Relaxed surfaces of Co15Ir8B6 (Fm-3m)

Miller indices refer to the conventional cell with roughly a = 10.8 Å. A slab's termination, or an adsorbate's site, needn't be the most stable one. Unless it was free, the lattice is the bulk crystal's, which may come from another functional.

A (111) slab (12 B, 30 Co and 16 Ir atoms, net moment 52.3 μB), relaxed in RPBE with the first 38 atoms held:
58
Lattice="7.7537 0 0 -3.8768 6.7149 0 0 0 26.2151" pbc="T T F"
Ir 0 4.477 5.937
Co 0 0 6.827
Co -1.238 2.257 6.791
Co 1.238 2.257 6.791
Co -2.541 4.514 6.791
Co 2.541 4.514 6.791
Co -1.303 6.658 6.791
Co 1.303 6.658 6.791
Ir 3.877 2.238 7.359
Co 0 4.477 8.255
B 2.128 1.229 8.456
B 5.625 1.229 8.456
B 3.877 4.257 8.456
Co 0 1.46 8.818
Co -2.613 5.985 8.818
Co 2.613 5.985 8.818
Ir 3.877 0.023 9.108
Ir 1.959 3.346 9.108
Ir 5.795 3.346 9.108
Ir 1.959 1.131 10.675
Ir 5.795 1.131 10.675
Ir 3.877 4.453 10.675
Co 0 3.012 10.985
Co -1.269 5.209 10.985
Co 1.269 5.209 10.985
B 3.877 0.199 11.333
B 2.111 3.258 11.333
B 5.643 3.258 11.333
Co 0 0 11.474
Ir 3.877 2.238 12.241
Co -1.269 2.279 13.057
Co 1.269 2.279 13.057
Co -2.537 4.477 13.057
Co 0 4.477 13.057
Co 2.537 4.477 13.057
Co -1.269 6.674 13.057
Co 1.269 6.674 13.057
Ir 0 0 13.873
Co 3.877 2.238 14.568
B 0 2.007 14.853
B -2.139 5.711 14.853
B 2.139 5.711 14.853
Co -1.27 3.743 15.138
Co 1.27 3.743 15.138
Co 0 5.943 15.138
Ir 1.966 1.135 15.39
Ir 5.788 1.135 15.39
Ir 3.877 4.445 15.39
Ir 0 1.999 17.077
Ir -2.146 5.715 17.077
Ir 2.146 5.715 17.077
Co 3.877 0.735 17.243
Co 2.575 2.99 17.243
Co 5.179 2.99 17.243
Co 0 4.477 17.234
B 1.832 1.057 17.549
B 5.922 1.057 17.549
B 3.877 4.6 17.549

A (111) slab (12 B, 30 Co and 16 Ir atoms, net moment 52.4 μB), relaxed in RPBE with the first 39 atoms held:
58
Lattice="7.7537 0 0 -3.8768 6.7149 0 0 0 26.2151" pbc="T T F"
B 1.825 1.054 6.181
B 5.929 1.054 6.181
B 3.877 4.608 6.181
Co 3.877 0.74 6.491
Co 2.579 2.988 6.491
Co 5.175 2.988 6.491
Co 0 4.477 6.477
Ir 0 2.008 6.653
Ir -2.138 5.711 6.653
Ir 2.138 5.711 6.653
Ir 1.945 1.123 8.334
Ir 5.808 1.123 8.334
Ir 3.877 4.469 8.334
Co -1.271 3.743 8.577
Co 1.271 3.743 8.577
Co 0 5.945 8.577
B 0 2.039 8.934
B -2.111 5.695 8.934
B 2.111 5.695 8.934
Co 3.877 2.238 9.075
Ir 0 0 9.842
Co -1.269 2.279 10.658
Co 1.269 2.279 10.658
Co -2.537 4.477 10.658
Co 0 4.477 10.658
Co 2.537 4.477 10.658
Co -1.269 6.674 10.658
Co 1.269 6.674 10.658
Ir 3.877 2.238 11.474
Co 0 0 12.241
B 3.877 0.199 12.382
B 2.111 3.258 12.382
B 5.643 3.258 12.382
Co 0 3.012 12.73
Co -1.269 5.209 12.73
Co 1.269 5.209 12.73
Ir 1.959 1.131 13.04
Ir 5.795 1.131 13.04
Ir 3.877 4.453 13.04
Ir 3.877 0.089 14.626
Ir 2.015 3.313 14.626
Ir 5.739 3.313 14.626
Co 0 1.464 14.9
Co -2.609 5.983 14.9
Co 2.609 5.983 14.9
B 2.112 1.219 15.278
B 5.642 1.219 15.278
B 3.877 4.276 15.278
Co 0 4.477 15.316
Ir 3.877 2.238 16.423
Co 0 0 16.889
Co -1.242 2.254 16.931
Co 1.242 2.254 16.931
Co -2.546 4.512 16.931
Co 2.546 4.512 16.931
Co -1.304 6.663 16.931
Co 1.304 6.663 16.931
Ir 0 4.477 17.664

A (111) slab with N added as an adsorbate (12 B, 30 Co, 16 Ir and 1 N atoms, net moment 49.4 μB), relaxed in RPBE with the first 39 atoms held:
59
Lattice="7.7537 0 0 -3.8768 6.7149 0 0 0 26.2151" pbc="T T F"
B 1.825 1.054 6.181
B 5.929 1.054 6.181
B 3.877 4.608 6.181
Co 3.877 0.74 6.491
Co 2.579 2.988 6.491
Co 5.175 2.988 6.491
Co 0 4.477 6.477
Ir 0 2.008 6.653
Ir -2.138 5.711 6.653
Ir 2.138 5.711 6.653
Ir 1.945 1.123 8.334
Ir 5.808 1.123 8.334
Ir 3.877 4.469 8.334
Co -1.271 3.743 8.577
Co 1.271 3.743 8.577
Co 0 5.945 8.577
B 0 2.039 8.934
B -2.111 5.695 8.934
B 2.111 5.695 8.934
Co 3.877 2.238 9.075
Ir 0 0 9.842
Co -1.269 2.279 10.658
Co 1.269 2.279 10.658
Co -2.537 4.477 10.658
Co 0 4.477 10.658
Co 2.537 4.477 10.658
Co -1.269 6.674 10.658
Co 1.269 6.674 10.658
Ir 3.877 2.238 11.474
Co 0 0 12.241
B 3.877 0.199 12.382
B 2.111 3.258 12.382
B 5.643 3.258 12.382
Co 0 3.012 12.73
Co -1.269 5.209 12.73
Co 1.269 5.209 12.73
Ir 1.959 1.131 13.04
Ir 5.795 1.131 13.04
Ir 3.877 4.453 13.04
Ir 3.882 0.122 14.642
Ir 2.047 3.301 14.642
Ir 5.714 3.299 14.647
Co -0.009 1.458 14.892
Co -2.619 5.978 14.892
Co 2.585 5.969 14.923
Co 0.001 4.477 15.014
B 2.099 1.212 15.265
B 5.649 1.213 15.276
B 3.875 4.286 15.276
Ir 3.868 2.233 16.442
Co 0.013 0.007 16.869
Co 1.216 2.18 16.9
Co -1.381 6.678 16.9
Co 6.457 2.2 16.954
Co 2.567 4.492 17.001
Co 5.134 4.492 16.954
Co 1.297 6.692 17.001
Ir -0.097 4.42 17.415
N 1.401 5.285 18.154

A (111) slab with N added as an adsorbate (12 B, 30 Co, 16 Ir and 1 N atoms, net moment 49.9 μB), relaxed in RPBE with the first 39 atoms held:
59
Lattice="7.7537 0 0 -3.8768 6.7149 0 0 0 26.2151" pbc="T T F"
B 1.825 1.054 6.181
B 5.929 1.054 6.181
B 3.877 4.608 6.181
Co 3.877 0.74 6.491
Co 2.579 2.988 6.491
Co 5.175 2.988 6.491
Co 0 4.477 6.477
Ir 0 2.008 6.653
Ir -2.138 5.711 6.653
Ir 2.138 5.711 6.653
Ir 1.945 1.123 8.334
Ir 5.808 1.123 8.334
Ir 3.877 4.469 8.334
Co -1.271 3.743 8.577
Co 1.271 3.743 8.577
Co 0 5.945 8.577
B 0 2.039 8.934
B -2.111 5.695 8.934
B 2.111 5.695 8.934
Co 3.877 2.238 9.075
Ir 0 0 9.842
Co -1.269 2.279 10.658
Co 1.269 2.279 10.658
Co -2.537 4.477 10.658
Co 0 4.477 10.658
Co 2.537 4.477 10.658
Co -1.269 6.674 10.658
Co 1.269 6.674 10.658
Ir 3.877 2.238 11.474
Co 0 0 12.241
B 3.877 0.199 12.382
B 2.111 3.258 12.382
B 5.643 3.258 12.382
Co 0 3.012 12.73
Co -1.269 5.209 12.73
Co 1.269 5.209 12.73
Ir 1.959 1.131 13.04
Ir 5.795 1.131 13.04
Ir 3.877 4.453 13.04
Ir 3.877 0.138 14.631
Ir 2.015 3.304 14.616
Ir 5.738 3.304 14.616
Co 0 1.477 14.928
Co -2.612 5.993 14.903
Co 2.612 5.993 14.903
Co 0 4.492 15.075
B 2.124 1.216 15.304
B 5.63 1.216 15.304
B 3.877 4.272 15.255
Ir 3.877 2.286 16.391
Co 0 0.027 16.892
Co -1.258 2.255 16.942
Co 1.258 2.255 16.942
Co -2.583 4.519 16.887
Co 2.583 4.519 16.887
Co 2.514 0.02 17.029
Co 5.239 0.02 17.029
Ir 0 4.435 17.48
N 0 6.216 18.114

A (111) slab with O added as an adsorbate (12 B, 30 Co, 16 Ir and 1 O atoms, net moment 52.5 μB), relaxed in RPBE with the first 38 atoms held:
59
Lattice="7.7537 0 0 -3.8768 6.7149 0 0 0 26.2151" pbc="T T F"
Ir 0 4.477 5.937
Co 0 0 6.827
Co -1.238 2.257 6.791
Co 1.238 2.257 6.791
Co -2.541 4.514 6.791
Co 2.541 4.514 6.791
Co -1.303 6.658 6.791
Co 1.303 6.658 6.791
Ir 3.877 2.238 7.359
Co 0 4.477 8.255
B 2.128 1.229 8.456
B 5.625 1.229 8.456
B 3.877 4.257 8.456
Co 0 1.46 8.818
Co -2.613 5.985 8.818
Co 2.613 5.985 8.818
Ir 3.877 0.023 9.108
Ir 1.959 3.346 9.108
Ir 5.795 3.346 9.108
Ir 1.959 1.131 10.675
Ir 5.795 1.131 10.675
Ir 3.877 4.453 10.675
Co 0 3.012 10.985
Co -1.269 5.209 10.985
Co 1.269 5.209 10.985
B 3.877 0.199 11.333
B 2.111 3.258 11.333
B 5.643 3.258 11.333
Co 0 0 11.474
Ir 3.877 2.238 12.241
Co -1.269 2.279 13.057
Co 1.269 2.279 13.057
Co -2.537 4.477 13.057
Co 0 4.477 13.057
Co 2.537 4.477 13.057
Co -1.269 6.674 13.057
Co 1.269 6.674 13.057
Ir 0 0 13.873
Co 3.904 2.223 14.57
B -2.132 5.708 14.831
B -0.015 1.996 14.852
B 2.141 5.73 14.852
Co -1.275 3.733 15.139
Co 1.278 3.739 15.12
Co 0.006 5.953 15.14
Ir 1.981 1.135 15.376
Ir 5.787 1.135 15.428
Ir 3.885 4.432 15.376
Ir 0.021 2.009 17.048
Ir -2.119 5.701 17.036
Ir 2.147 5.693 17.047
Co 2.538 3.011 17.223
Co 0.028 4.46 17.23
Co 3.811 0.696 17.316
Co 5.18 3.067 17.316
B 1.803 1.05 17.54
B 3.869 4.629 17.539
B 6.028 0.996 17.807
O 5.094 1.536 18.642
